Relaxed structures from a DFT study of Sc on Ta's site in Ta (Im-3m)

They can include metastable forms and reference structures, such as a clean host or a free molecule. Learned potentials proposed many of the starting structures, and made any amorphous part.

A periodic cell (ScTa127), relaxed in PBEsol:
128
Lattice="0 13.1224 0 13.1224 0 0 0 0 -13.1224" pbc="T T T"
Ta 4.923 1.64 -11.484
Ta 8.202 1.64 -11.484
Ta 1.677 1.678 -11.521
Ta 11.446 1.679 -11.519
Ta 1.64 4.921 -11.484
Ta 4.925 4.923 -11.48
Ta 8.2 4.924 -11.48
Ta 11.482 4.922 -11.484
Ta 1.64 8.2 -11.483
Ta 4.924 8.199 -11.48
Ta 8.2 8.199 -11.479
Ta 11.483 8.201 -11.484
Ta 1.678 11.447 -11.522
Ta 11.446 11.445 -11.521
Ta 4.922 11.483 -11.485
Ta 8.202 11.482 -11.483
Sc -0.001 0 -9.843
Ta 3.279 0.001 -9.845
Ta 6.563 0 -9.844
Ta 9.846 0 -9.842
Ta 0 3.279 -9.843
Ta 3.287 3.285 -9.844
Ta 6.563 3.283 -9.844
Ta 9.837 3.286 -9.842
Ta 0 6.562 -9.843
Ta 3.284 6.561 -9.844
Ta 6.562 6.562 -9.844
Ta 9.84 6.562 -9.843
Ta 0.001 9.844 -9.844
Ta 3.285 9.839 -9.844
Ta 6.562 9.839 -9.844
Ta 9.839 9.837 -9.843
Ta 4.923 1.64 -8.204
Ta 8.201 1.64 -8.203
Ta 1.679 1.676 -8.167
Ta 11.446 1.678 -8.168
Ta 1.641 4.921 -8.203
Ta 4.924 4.923 -8.207
Ta 8.199 4.924 -8.207
Ta 11.483 4.922 -8.203
Ta 1.64 8.201 -8.204
Ta 4.923 8.199 -8.208
Ta 8.2 8.199 -8.207
Ta 11.484 8.201 -8.203
Ta 1.677 11.448 -8.166
Ta 11.449 11.445 -8.166
Ta 4.921 11.483 -8.204
Ta 8.202 11.482 -8.204
Ta 0.001 0.001 -6.564
Ta 3.287 0.001 -6.557
Ta 6.561 -0.001 -6.561
Ta 9.837 -0.001 -6.559
Ta 0.001 3.286 -6.558
Ta 3.289 3.288 -6.555
Ta 6.561 3.281 -6.563
Ta 9.835 3.289 -6.556
Ta 0 6.562 -6.56
Ta 3.281 6.562 -6.563
Ta 6.561 6.562 -6.552
Ta 9.842 6.562 -6.562
Ta 0.002 9.838 -6.558
Ta 3.288 9.835 -6.557
Ta 6.561 9.841 -6.564
Ta 9.835 9.834 -6.556
Ta 1.641 1.641 -4.921
Ta 4.925 1.637 -4.92
Ta 8.199 1.637 -4.921
Ta 11.482 1.64 -4.923
Ta 1.638 4.924 -4.92
Ta 4.922 4.923 -4.922
Ta 8.2 4.923 -4.921
Ta 11.486 4.924 -4.92
Ta 1.637 8.199 -4.92
Ta 4.922 8.2 -4.922
Ta 8.2 8.201 -4.922
Ta 11.487 8.2 -4.92
Ta 1.641 11.483 -4.921
Ta 4.924 11.486 -4.92
Ta 8.198 11.486 -4.921
Ta 11.483 11.482 -4.922
Ta 0.001 0 -3.282
Ta 3.284 0 -3.282
Ta 6.562 0 -3.282
Ta 9.839 0 -3.283
Ta 0 3.284 -3.283
Ta 3.281 3.283 -3.282
Ta 6.562 3.293 -3.282
Ta 9.842 3.282 -3.283
Ta 0 6.562 -3.282
Ta 3.293 6.561 -3.283
Ta 6.561 6.561 -3.283
Ta 9.831 6.561 -3.283
Ta 0.001 9.84 -3.282
Ta 3.282 9.84 -3.282
Ta 6.562 9.83 -3.282
Ta 9.84 9.842 -3.282
Ta 1.64 1.642 -1.644
Ta 4.925 1.637 -1.645
Ta 8.2 1.637 -1.645
Ta 11.482 1.641 -1.644
Ta 1.636 4.924 -1.644
Ta 4.923 4.923 -1.643
Ta 8.201 4.922 -1.644
Ta 11.486 4.924 -1.645
Ta 1.638 8.199 -1.644
Ta 4.923 8.2 -1.643
Ta 8.2 8.2 -1.643
Ta 11.487 8.2 -1.645
Ta 1.641 11.482 -1.643
Ta 4.925 11.486 -1.644
Ta 8.199 11.486 -1.644
Ta 11.482 11.483 -1.643
Ta 0 0.001 -0.001
Ta 3.286 0.001 -0.008
Ta 6.563 0 -0.005
Ta 9.838 0 -0.006
Ta -0.001 3.285 -0.008
Ta 3.288 3.289 -0.01
Ta 6.563 3.281 -0.003
Ta 9.835 3.288 -0.01
Ta 0 6.562 -0.004
Ta 3.282 6.561 -0.001
Ta 6.561 6.561 -0.012
Ta 9.841 6.562 -0.003
Ta 0.002 9.838 -0.007
Ta 3.289 9.834 -0.009
Ta 6.562 9.841 -0.002
Ta 9.835 9.835 -0.009
